Relaxed structures: amorphous Al0.7Ca0.3O1.35 on GaN

The learned potential PET-MAD made the insulator by melting and quenching. DFT then relaxed each cell, the stacks only partly.

A periodic stack with two interfaces, and hydrogen caps where the channel is cut (Al38Ca16Ga120H18N120O82), relaxed in r2SCAN:
394
Lattice="9.5674 5.5237 0 -9.5674 5.5237 0 0 0 48.3462" pbc="T T T"
Ga -1.553 2.805 0.037
Ga 1.637 2.752 0.02
Ga 0.007 5.553 0.044
Ga 0.015 0.051 0.082
Ga -3.176 5.509 0.058
Ga -1.567 8.341 0.076
Ga 1.647 8.271 0.111
N -3.168 1.864 0.568
N -7.946 4.622 0.614
N -4.77 4.568 0.624
N 1.6 4.613 0.597
N 4.817 4.553 0.635
N 3.225 7.301 0.624
N -3.162 7.377 0.6
N 0.025 1.88 0.689
N -1.577 4.636 0.684
N 7.986 4.645 0.679
N -6.366 7.325 0.661
N 0.018 7.392 0.68
Ga -3.193 1.846 2.551
Ga 0.004 1.852 2.616
Ga -7.964 4.613 2.59
Ga -4.787 4.59 2.571
Ga -1.593 4.608 2.617
Ga 1.603 4.608 2.565
Ga 4.787 4.594 2.569
Ga 7.967 4.614 2.609
Ga 3.205 7.346 2.57
Ga -6.376 7.356 2.591
Ga -3.193 7.372 2.579
Ga 0.002 7.368 2.62
N 0 0 3.237
N -4.784 2.762 3.237
N -1.595 2.762 3.237
N 1.595 2.762 3.237
N 4.784 2.762 3.237
N -6.378 5.524 3.237
N -3.189 5.524 3.237
N 0 5.524 3.237
N 3.189 5.524 3.237
N 6.378 5.524 3.237
N -1.595 8.286 3.237
N 1.595 8.286 3.237
Ga 0 0 5.194
Ga -4.784 2.762 5.194
Ga -1.595 2.762 5.194
Ga 1.595 2.762 5.194
Ga 4.784 2.762 5.194
Ga -6.378 5.524 5.194
Ga -3.189 5.524 5.194
Ga 0 5.524 5.194
Ga 3.189 5.524 5.194
Ga 6.378 5.524 5.194
Ga -1.595 8.286 5.194
Ga 1.595 8.286 5.194
N -3.189 1.841 5.834
N 0 1.841 5.834
N 3.189 1.841 5.834
N -7.973 4.603 5.834
N -4.784 4.603 5.834
N -1.595 4.603 5.834
N 1.595 4.603 5.834
N 4.784 4.603 5.834
N 7.973 4.603 5.834
N -3.189 7.365 5.834
N 0 7.365 5.834
N 3.189 7.365 5.834
Ga -3.189 1.841 7.791
Ga 0 1.841 7.791
Ga 3.189 1.841 7.791
Ga -7.973 4.603 7.791
Ga -4.784 4.603 7.791
Ga -1.595 4.603 7.791
Ga 1.595 4.603 7.791
Ga 4.784 4.603 7.791
Ga 7.973 4.603 7.791
Ga -3.189 7.365 7.791
Ga 0 7.365 7.791
Ga 3.189 7.365 7.791
N 0 0 8.432
N -4.784 2.762 8.432
N -1.595 2.762 8.432
N 1.595 2.762 8.432
N 4.784 2.762 8.432
N -6.378 5.524 8.432
N -3.189 5.524 8.432
N 0 5.524 8.432
N 3.189 5.524 8.432
N 6.378 5.524 8.432
N -1.595 8.286 8.432
N 1.595 8.286 8.432
Ga 0 0 10.389
Ga -4.784 2.762 10.389
Ga -1.595 2.762 10.389
Ga 1.595 2.762 10.389
Ga 4.784 2.762 10.389
Ga -6.378 5.524 10.389
Ga -3.189 5.524 10.389
Ga 0 5.524 10.389
Ga 3.189 5.524 10.389
Ga 6.378 5.524 10.389
Ga -1.595 8.286 10.389
Ga 1.595 8.286 10.389
N -3.189 1.841 11.029
N 0 1.841 11.029
N 3.189 1.841 11.029
N -7.973 4.603 11.029
N -4.784 4.603 11.029
N -1.595 4.603 11.029
N 1.595 4.603 11.029
N 4.784 4.603 11.029
N 7.973 4.603 11.029
N -3.189 7.365 11.029
N 0 7.365 11.029
N 3.189 7.365 11.029
H -3.189 1.841 12.049
H 0 1.841 12.049
H 3.189 1.841 12.049
H -7.973 4.603 12.049
H -1.595 4.603 12.049
H 4.784 4.603 12.049
H -3.189 7.365 12.049
H 0 7.365 12.049
H 3.189 7.365 12.049
H -3.189 1.841 16.009
H 0 1.841 16.009
H 3.189 1.841 16.009
H -7.973 4.603 16.009
H -1.595 4.603 16.009
H 4.784 4.603 16.009
H -3.189 7.365 16.009
H 0 7.365 16.009
H 3.189 7.365 16.009
N -3.189 1.841 17.029
N 0 1.841 17.029
N 3.189 1.841 17.029
N -7.973 4.603 17.029
N -4.784 4.603 17.029
N -1.595 4.603 17.029
N 1.595 4.603 17.029
N 4.784 4.603 17.029
N 7.973 4.603 17.029
N -3.189 7.365 17.029
N 0 7.365 17.029
N 3.189 7.365 17.029
Ga 0 0 17.669
Ga -4.784 2.762 17.669
Ga -1.595 2.762 17.669
Ga 1.595 2.762 17.669
Ga 4.784 2.762 17.669
Ga -6.378 5.524 17.669
Ga -3.189 5.524 17.669
Ga 0 5.524 17.669
Ga 3.189 5.524 17.669
Ga 6.378 5.524 17.669
Ga -1.595 8.286 17.669
Ga 1.595 8.286 17.669
N 0 0 19.626
N -4.784 2.762 19.626
N -1.595 2.762 19.626
N 1.595 2.762 19.626
N 4.784 2.762 19.626
N -6.378 5.524 19.626
N -3.189 5.524 19.626
N 0 5.524 19.626
N 3.189 5.524 19.626
N 6.378 5.524 19.626
N -1.595 8.286 19.626
N 1.595 8.286 19.626
Ga -3.189 1.841 20.266
Ga 0 1.841 20.266
Ga 3.189 1.841 20.266
Ga -7.973 4.603 20.266
Ga -4.784 4.603 20.266
Ga -1.595 4.603 20.266
Ga 1.595 4.603 20.266
Ga 4.784 4.603 20.266
Ga 7.973 4.603 20.266
Ga -3.189 7.365 20.266
Ga 0 7.365 20.266
Ga 3.189 7.365 20.266
N -3.189 1.841 22.223
N 0 1.841 22.223
N 3.189 1.841 22.223
N -7.973 4.603 22.223
N -4.784 4.603 22.223
N -1.595 4.603 22.223
N 1.595 4.603 22.223
N 4.784 4.603 22.223
N 7.973 4.603 22.223
N -3.189 7.365 22.223
N 0 7.365 22.223
N 3.189 7.365 22.223
Ga 0 0 22.863
Ga -4.784 2.762 22.863
Ga -1.595 2.762 22.863
Ga 1.595 2.762 22.863
Ga 4.784 2.762 22.863
Ga -6.378 5.524 22.863
Ga -3.189 5.524 22.863
Ga 0 5.524 22.863
Ga 3.189 5.524 22.863
Ga 6.378 5.524 22.863
Ga -1.595 8.286 22.863
Ga 1.595 8.286 22.863
N 0 0 24.82
N -4.784 2.762 24.82
N -1.595 2.762 24.82
N 1.595 2.762 24.82
N 4.784 2.762 24.82
N -6.378 5.524 24.82
N -3.189 5.524 24.82
N 0 5.524 24.82
N 3.189 5.524 24.82
N 6.378 5.524 24.82
N -1.595 8.286 24.82
N 1.595 8.286 24.82
Ga -1.617 4.59 25.443
Ga 1.614 4.596 25.438
Ga -6.377 7.356 25.44
Ga -3.192 7.355 25.448
Ga 0.004 7.392 25.442
Ga -0.011 1.849 25.453
Ga -4.792 4.597 25.493
Ga 4.794 4.608 25.472
Ga 7.968 4.609 25.481
Ga 3.189 7.369 25.518
Ga 6.368 7.364 25.489
Ga 1.588 10.129 25.484
N 3.17 1.838 27.363
N -0.043 1.895 27.383
N -1.617 4.605 27.429
N 1.594 4.605 27.437
N 4.801 4.598 27.416
N 7.963 4.599 27.44
N -3.207 7.319 27.374
N -0.009 7.382 27.41
N 6.347 7.371 27.42
N 1.55 10.142 27.421
N -4.812 4.588 27.453
N 3.165 7.355 27.496
Ga -0.016 5.539 27.741
Ga -4.784 8.258 27.95
Ga -0.039 0.046 28.032
Ga 1.572 2.739 27.993
Ga -1.634 8.271 28.039
Ga -1.641 2.767 28.116
Ga -6.406 5.526 28.071
Ga -3.221 5.498 28.099
Ga 3.213 5.511 28.113
Ga 6.375 5.533 28.125
Ga 1.567 8.315 28.181
Ga 4.767 8.273 28.154
O -0.113 0.61 29.827
O -1.858 8 29.814
O -4.798 8.074 29.825
O 1.841 2.611 29.856
O -1.917 2.812 29.935
O 3.357 5.112 29.907
O -6.694 5.581 29.88
O 6.508 5.704 29.938
O -4.798 2.82 30.019
O -3.243 5.477 29.97
O 1.411 8.369 29.962
Al 1.494 0.952 30.505
Al 3.309 3.453 30.462
Al -3.28 7.246 30.503
Al -1.751 1.058 30.78
Al -3.419 3.615 30.92
Ca 4.798 6.307 31.3
Ca 2.939 9.288 31.306
Ca -0.3 8.346 31.392
O -2.811 2.09 32.04
O 8.377 5.32 32.007
O 3.268 3.211 32.139
O -4.387 4.426 32.233
O -7.941 5.932 32.17
O -3.373 7.529 32.19
Ca -5.522 6.631 32.526
O -0.612 6.455 32.615
O 1.58 8.136 33
Al 0.09 0.342 33.116
O 4.708 5.328 33.318
Ca 6.723 4.22 33.354
Al 3.328 4.301 33.522
Ca -2.537 5.778 33.459
Al 0.842 6.547 33.523
O -0.332 1.989 33.6
Al -2.127 2.086 33.737
O 1.802 5.135 33.731
O 0.17 10.245 34.429
O -4.65 6.312 34.484
O -2.633 3.524 34.628
O 7.179 6.095 34.565
Al 1.195 8.858 34.623
Ca -4.808 4.15 34.824
O 3.323 3.158 34.883
Ca 0.894 3.351 34.907
O 0.423 7.288 35.167
O -3.396 8.835 35.328
Al -4.838 7.769 35.408
O 2.696 9.162 35.422
Ca 5.58 5.796 35.979
O -0.809 4.733 36.071
Ca 8.676 5.965 36.362
Al -0.318 6.411 36.546
Al -2.39 3.691 36.578
O -2.883 2 36.942
O 0.478 2.437 36.921
O -3.883 4.573 36.943
Al -2.897 8.433 37.044
O -4.428 7.449 37.106
Al 2.522 9.457 37.145
O -1.555 7.351 37.337
O 0.782 9.897 37.357
O 6.959 4.621 37.488
O 0.956 5.65 37.597
Al 0.059 3.985 37.72
O -6.285 5.409 37.654
Al -4.615 5.861 37.899
O 3.019 7.947 37.96
O -1.639 4.039 38.327
Ca 1.77 1.292 38.532
Al 1.892 6.775 38.684
Ca -4.154 2.607 38.894
Al 0.434 9.406 38.987
Al 6.827 4.675 39.282
O 0.603 7.731 39.341
O 3.201 2.785 39.379
O 0.523 3.573 39.443
O -3.49 8.656 39.495
O -4.266 6.163 39.597
O 2.689 5.698 39.841
O -1.115 9.714 39.841
O 6.236 6.12 39.938
Ca -1.625 7.205 39.945
O -8.379 5.169 39.967
Al -1.22 3.917 40.065
Al 2.144 3.988 40.077
Al -4.863 7.765 40.131
O -2.556 3.08 40.823
O -1.137 5.321 41.093
O 4.497 7.69 41.051
Al -0.112 10.587 41.106
Al 3.309 6.475 41.433
Al 6.18 7.125 41.414
O -1.079 0.761 41.73
O 1.959 3.818 41.742
O -5.156 8.011 41.889
O 1.81 6.912 42.237
O 0.226 9.341 42.314
Ca -2.923 4.778 42.525
O 4.102 5.378 42.53
O -2.456 7.932 42.735
Al 3.332 3.81 42.853
Ca 0.519 4.994 42.984
Al 1.48 8.317 43.136
O 6.42 7.007 43.193
Al -4.11 7.769 43.295
Al -1.134 8.815 43.347
Al -1.48 0.976 43.382
O -1.456 4.806 44.129
O -4.303 6.197 44.072
O 2.73 8.938 44.119
O -0.313 1.845 44.247
O 8.022 4.796 44.209
O 0.06 7.803 44.246
O 4.617 3.446 44.288
O 2.183 3.896 44.254
Ca 4.924 5.929 44.686
Al 3.203 3.431 45.601
Al -1.574 4.794 45.804
Al -4.659 6.125 45.76
Al 3.119 8.981 45.769
Al 0.115 2.055 45.85
Al 8.045 4.831 45.959
Al 0.088 7.586 45.961
O -6.062 5.136 46.417
O 4.474 8.061 46.403
O 1.692 2.558 46.519
O 3.467 4.949 46.498
O -3.144 5.422 46.523
O 6.51 5.401 46.493
O -5.094 7.707 46.522
O -0.242 0.387 46.597
O -1.115 3.211 46.596
O -0.331 5.949 46.55
O 1.619 8.25 46.583
O -1.191 8.682 46.575
Ga 3.241 5.461 48.216
Ga 4.785 8.247 48.199
Ga -6.338 5.509 48.285
Ga 6.362 5.525 48.309
Ga -4.793 8.246 48.284

A periodic stack with two interfaces, and hydrogen caps where the channel is cut (Al38Ca16Ga120H18N120O82), relaxed in r2SCAN:
394
Lattice="9.5674 5.5237 0 -9.5674 5.5237 0 0 0 47.5403" pbc="T T T"
Ga 4.75 2.782 0.028
Ga 4.783 8.278 0.021
Ga 0.045 0.061 0.084
Ga -1.571 2.76 0.099
Ga 6.369 5.559 0.083
Ga -1.666 8.35 0.126
N -4.789 4.593 0.65
N -1.626 4.623 0.604
N 1.567 4.626 0.559
N -6.382 7.317 0.577
N -3.236 7.363 0.645
N 3.143 7.418 0.574
N -3.188 1.855 0.678
N 0.037 1.915 0.709
N 4.777 4.625 0.654
N 7.981 4.67 0.667
N -0.057 7.399 0.65
N 1.577 10.095 0.678
Ga 1.592 4.606 2.547
Ga 3.176 7.374 2.549
Ga -3.192 1.845 2.624
Ga 0.011 1.855 2.627
Ga -4.785 4.604 2.585
Ga -1.599 4.612 2.58
Ga 4.777 4.609 2.596
Ga 7.977 4.617 2.621
Ga -6.382 7.352 2.57
Ga -3.201 7.357 2.602
Ga 0.004 7.371 2.596
Ga 1.599 10.114 2.597
N 0 0 3.237
N -4.784 2.762 3.237
N -1.595 2.762 3.237
N 1.595 2.762 3.237
N 4.784 2.762 3.237
N -6.378 5.524 3.237
N -3.189 5.524 3.237
N 0 5.524 3.237
N 3.189 5.524 3.237
N 6.378 5.524 3.237
N -1.595 8.286 3.237
N 1.595 8.286 3.237
Ga 0 0 5.194
Ga -4.784 2.762 5.194
Ga -1.595 2.762 5.194
Ga 1.595 2.762 5.194
Ga 4.784 2.762 5.194
Ga -6.378 5.524 5.194
Ga -3.189 5.524 5.194
Ga 0 5.524 5.194
Ga 3.189 5.524 5.194
Ga 6.378 5.524 5.194
Ga -1.595 8.286 5.194
Ga 1.595 8.286 5.194
N -3.189 1.841 5.835
N 0 1.841 5.835
N 3.189 1.841 5.835
N -7.973 4.603 5.835
N -4.784 4.603 5.835
N -1.595 4.603 5.835
N 1.595 4.603 5.835
N 4.784 4.603 5.835
N 7.973 4.603 5.835
N -3.189 7.365 5.835
N 0 7.365 5.835
N 3.189 7.365 5.835
Ga -3.189 1.841 7.792
Ga 0 1.841 7.792
Ga 3.189 1.841 7.792
Ga -7.973 4.603 7.792
Ga -4.784 4.603 7.792
Ga -1.595 4.603 7.792
Ga 1.595 4.603 7.792
Ga 4.784 4.603 7.792
Ga 7.973 4.603 7.792
Ga -3.189 7.365 7.792
Ga 0 7.365 7.792
Ga 3.189 7.365 7.792
N 0 0 8.432
N -4.784 2.762 8.432
N -1.595 2.762 8.432
N 1.595 2.762 8.432
N 4.784 2.762 8.432
N -6.378 5.524 8.432
N -3.189 5.524 8.432
N 0 5.524 8.432
N 3.189 5.524 8.432
N 6.378 5.524 8.432
N -1.595 8.286 8.432
N 1.595 8.286 8.432
Ga 0 0 10.389
Ga -4.784 2.762 10.389
Ga -1.595 2.762 10.389
Ga 1.595 2.762 10.389
Ga 4.784 2.762 10.389
Ga -6.378 5.524 10.389
Ga -3.189 5.524 10.389
Ga 0 5.524 10.389
Ga 3.189 5.524 10.389
Ga 6.378 5.524 10.389
Ga -1.595 8.286 10.389
Ga 1.595 8.286 10.389
N -3.189 1.841 11.029
N 0 1.841 11.029
N 3.189 1.841 11.029
N -7.973 4.603 11.029
N -4.784 4.603 11.029
N -1.595 4.603 11.029
N 1.595 4.603 11.029
N 4.784 4.603 11.029
N 7.973 4.603 11.029
N -3.189 7.365 11.029
N 0 7.365 11.029
N 3.189 7.365 11.029
H -3.189 1.841 12.049
H 0 1.841 12.049
H 3.189 1.841 12.049
H -7.973 4.603 12.049
H -1.595 4.603 12.049
H 4.784 4.603 12.049
H -3.189 7.365 12.049
H 0 7.365 12.049
H 3.189 7.365 12.049
H -3.189 1.841 16.009
H 0 1.841 16.009
H 3.189 1.841 16.009
H -7.973 4.603 16.009
H -1.595 4.603 16.009
H 4.784 4.603 16.009
H -3.189 7.365 16.009
H 0 7.365 16.009
H 3.189 7.365 16.009
N -3.189 1.841 17.029
N 0 1.841 17.029
N 3.189 1.841 17.029
N -7.973 4.603 17.029
N -4.784 4.603 17.029
N -1.595 4.603 17.029
N 1.595 4.603 17.029
N 4.784 4.603 17.029
N 7.973 4.603 17.029
N -3.189 7.365 17.029
N 0 7.365 17.029
N 3.189 7.365 17.029
Ga 0 0 17.669
Ga -4.784 2.762 17.669
Ga -1.595 2.762 17.669
Ga 1.595 2.762 17.669
Ga 4.784 2.762 17.669
Ga -6.378 5.524 17.669
Ga -3.189 5.524 17.669
Ga 0 5.524 17.669
Ga 3.189 5.524 17.669
Ga 6.378 5.524 17.669
Ga -1.595 8.286 17.669
Ga 1.595 8.286 17.669
N 0 0 19.626
N -4.784 2.762 19.626
N -1.595 2.762 19.626
N 1.595 2.762 19.626
N 4.784 2.762 19.626
N -6.378 5.524 19.626
N -3.189 5.524 19.626
N 0 5.524 19.626
N 3.189 5.524 19.626
N 6.378 5.524 19.626
N -1.595 8.286 19.626
N 1.595 8.286 19.626
Ga -3.189 1.841 20.266
Ga 0 1.841 20.266
Ga 3.189 1.841 20.266
Ga -7.973 4.603 20.266
Ga -4.784 4.603 20.266
Ga -1.595 4.603 20.266
Ga 1.595 4.603 20.266
Ga 4.784 4.603 20.266
Ga 7.973 4.603 20.266
Ga -3.189 7.365 20.266
Ga 0 7.365 20.266
Ga 3.189 7.365 20.266
N -3.189 1.841 22.223
N 0 1.841 22.223
N 3.189 1.841 22.223
N -7.973 4.603 22.223
N -4.784 4.603 22.223
N -1.595 4.603 22.223
N 1.595 4.603 22.223
N 4.784 4.603 22.223
N 7.973 4.603 22.223
N -3.189 7.365 22.223
N 0 7.365 22.223
N 3.189 7.365 22.223
Ga 0 0 22.863
Ga -4.784 2.762 22.863
Ga -1.595 2.762 22.863
Ga 1.595 2.762 22.863
Ga 4.784 2.762 22.863
Ga -6.378 5.524 22.863
Ga -3.189 5.524 22.863
Ga 0 5.524 22.863
Ga 3.189 5.524 22.863
Ga 6.378 5.524 22.863
Ga -1.595 8.286 22.863
Ga 1.595 8.286 22.863
N 0 0 24.82
N -4.784 2.762 24.82
N -1.595 2.762 24.82
N 1.595 2.762 24.82
N 4.784 2.762 24.82
N -6.378 5.524 24.82
N -3.189 5.524 24.82
N 0 5.524 24.82
N 3.189 5.524 24.82
N 6.378 5.524 24.82
N -1.595 8.286 24.82
N 1.595 8.286 24.82
Ga -0.002 1.846 25.446
Ga 7.975 4.605 25.423
Ga 0.001 7.363 25.445
Ga 3.201 7.36 25.438
Ga -3.193 1.844 25.489
Ga 3.181 1.836 25.502
Ga -7.966 4.599 25.465
Ga -4.784 4.607 25.492
Ga -1.596 4.604 25.498
Ga 1.597 4.607 25.492
Ga 4.792 4.599 25.455
Ga -3.186 7.355 25.517
N -1.569 10.132 27.331
N -0.006 1.835 27.357
N -4.784 4.61 27.442
N 4.839 4.577 27.385
N 3.243 7.331 27.36
N 0.017 7.358 27.363
N 1.613 10.079 27.424
N -1.582 4.59 27.462
N 1.629 4.624 27.468
N -6.407 7.337 27.471
N -3.161 7.33 27.532
N 6.364 7.364 27.468
Ga -9.548 5.515 27.962
Ga 3.269 5.506 28.02
Ga 6.445 5.502 28.012
Ga 1.648 8.215 27.958
Ga -1.542 8.32 28.021
Ga -1.573 2.734 28.068
Ga -4.804 2.774 28.088
Ga 1.546 2.765 28.104
Ga -6.395 5.487 28.126
Ga 0.01 5.541 28.078
Ga -4.799 8.26 28.082
Ga -3.181 5.462 28.189
O -0.038 0.16 29.789
O 1.801 7.716 29.778
O -1.025 8.729 29.758
O -1.568 2.611 29.912
O 1.151 2.837 29.87
O 4.592 3.023 29.869
O 6.634 5.16 29.869
O 3.763 5.652 29.873
O -0.185 5.975 29.858
O 4.382 8.384 29.928
O -3.364 4.98 30.005
O -6.418 5.251 29.976
Al 5.099 4.581 30.493
Al 0.214 7.785 30.54
Al 3.279 7.191 30.643
Al -0.056 1.743 30.722
Al 8.228 4.776 30.772
Al -4.939 4.434 30.932
Al -2.384 3.746 31.025
Ca 2.886 3.005 31.414
Al -7.597 5.238 31.394
Al 0.012 5.322 31.483
O 0.887 9.344 31.692
O -1.189 0.783 31.867
O 1.338 1.292 31.885
O -3.798 3.519 31.99
O -0.989 4.046 32.031
O 1.566 4.896 32.117
O -0.149 7.017 32.094
O 5.035 4.407 32.198
O -1.684 9.289 32.274
O -6.017 5.122 32.351
O 3.234 7.083 32.387
Al -0.026 8.556 33.089
Al 6.424 4.12 33.216
Al 2.039 6.147 33.323
Ca 5.341 7.506 33.505
O 3.258 2.303 33.611
Al 8.503 5.906 33.583
Ca 0.869 3.151 33.767
Al -6.156 6.058 33.869
O 6.792 5.666 34.039
O 1.021 7.385 34.274
O -0.274 9.878 34.293
O -3.327 8.501 34.506
O -0.439 1.6 34.637
O 2.216 4.971 34.589
Al -4.998 8.116 34.777
O -7.328 5.328 34.894
O -4.891 6.369 35.154
O -4.253 3.15 35.291
Al 0.846 10.186 35.648
O 4.137 3.734 36.048
Al 1.021 7.195 36.076
O 0.785 3.3 36.219
Al 2.354 4.261 36.182
Ca -5.74 4.465 36.281
Ca 7.136 5.276 36.297
Al -0.324 1.828 36.465
Ca -2.84 6.948 36.565
O 1.554 8.815 36.582
Al -3.299 3.216 36.757
O 9.464 5.577 36.79
O -2.068 1.97 36.883
O -0.505 7.014 36.944
O 1.922 5.852 37.028
O -2.57 4.785 37.118
Ca -0.476 4.831 37.639
O -3.082 9.226 37.71
O -4.746 3.139 37.85
Al 4.685 3.586 37.811
O 2.793 3.607 37.96
O 0.034 2.179 38.516
O -4.759 7.43 38.476
Al 2.579 5.489 38.688
Ca 0.587 8.575 38.734
O 4.408 5.275 38.814
Al 1.595 2.83 38.955
Al 3.703 8.5 39.111
O -6.983 4.294 39.382
O 2.479 7.161 39.384
O 1.29 4.508 39.609
Al -0.922 1.217 39.724
O 6.99 6.068 39.844
Ca -2.414 9.237 39.852
O 0.073 10.833 40.044
O 2.417 1.655 40.125
Al 5.264 6.274 40.061
Al -5.268 7.19 40.087
Al -7.796 5.422 40.435
O 4.781 7.978 40.434
O -0.832 7.734 40.527
O -0.879 2.424 41.071
O 5.062 2.977 41.053
O -4.759 5.835 41.117
Ca -3.293 3.849 41.434
O 4.475 5.693 41.559
Ca 1.032 3.944 41.719
Ca 2.889 7.304 41.689
Al -0.542 6.75 41.95
O -7.336 4.921 42.102
O -1.79 5.44 42.179
Al 4.58 4.151 42.304
O 1.082 6.126 42.363
Al -5.744 5.479 42.535
Al -1.025 2.002 42.733
Ca -3.324 7.191 42.668
O 3.068 3.817 43.205
O -4.766 4.245 43.319
O -2.647 2.285 43.377
O 5.93 3.841 43.399
O -1.013 7.642 43.43
O -0.17 0.775 43.572
O -5.627 6.821 43.645
O -0.019 3.273 43.659
Ca -1.725 4.599 44.326
Ca 1.255 10.213 44.297
Ca 1.591 5.157 44.472
Al 3.396 2.68 44.556
Al -2.99 1.766 45.025
Al 0.194 1.909 44.955
Al 6.224 3.932 45.081
Al -4.786 4.397 45.061
Al -0.568 7.6 45.086
O 1.816 2.743 45.541
O -3.425 5.381 45.64
O 0.914 8.376 45.636
O -4.312 2.763 45.707
O 4.764 3.043 45.703
O -6.331 4.848 45.727
O 3.235 5.635 45.656
O 6.439 5.615 45.686
O -0.341 5.894 45.665
O -1.457 2.478 45.769
O -1.961 8.51 45.793
O 0.513 0.467 45.944
Ga 3.198 5.573 47.416
Ga 1.514 8.318 47.421
Ga 1.634 2.765 47.5
Ga -6.423 5.431 47.483
Ga -3.236 5.532 47.485
Ga -0.053 5.58 47.523
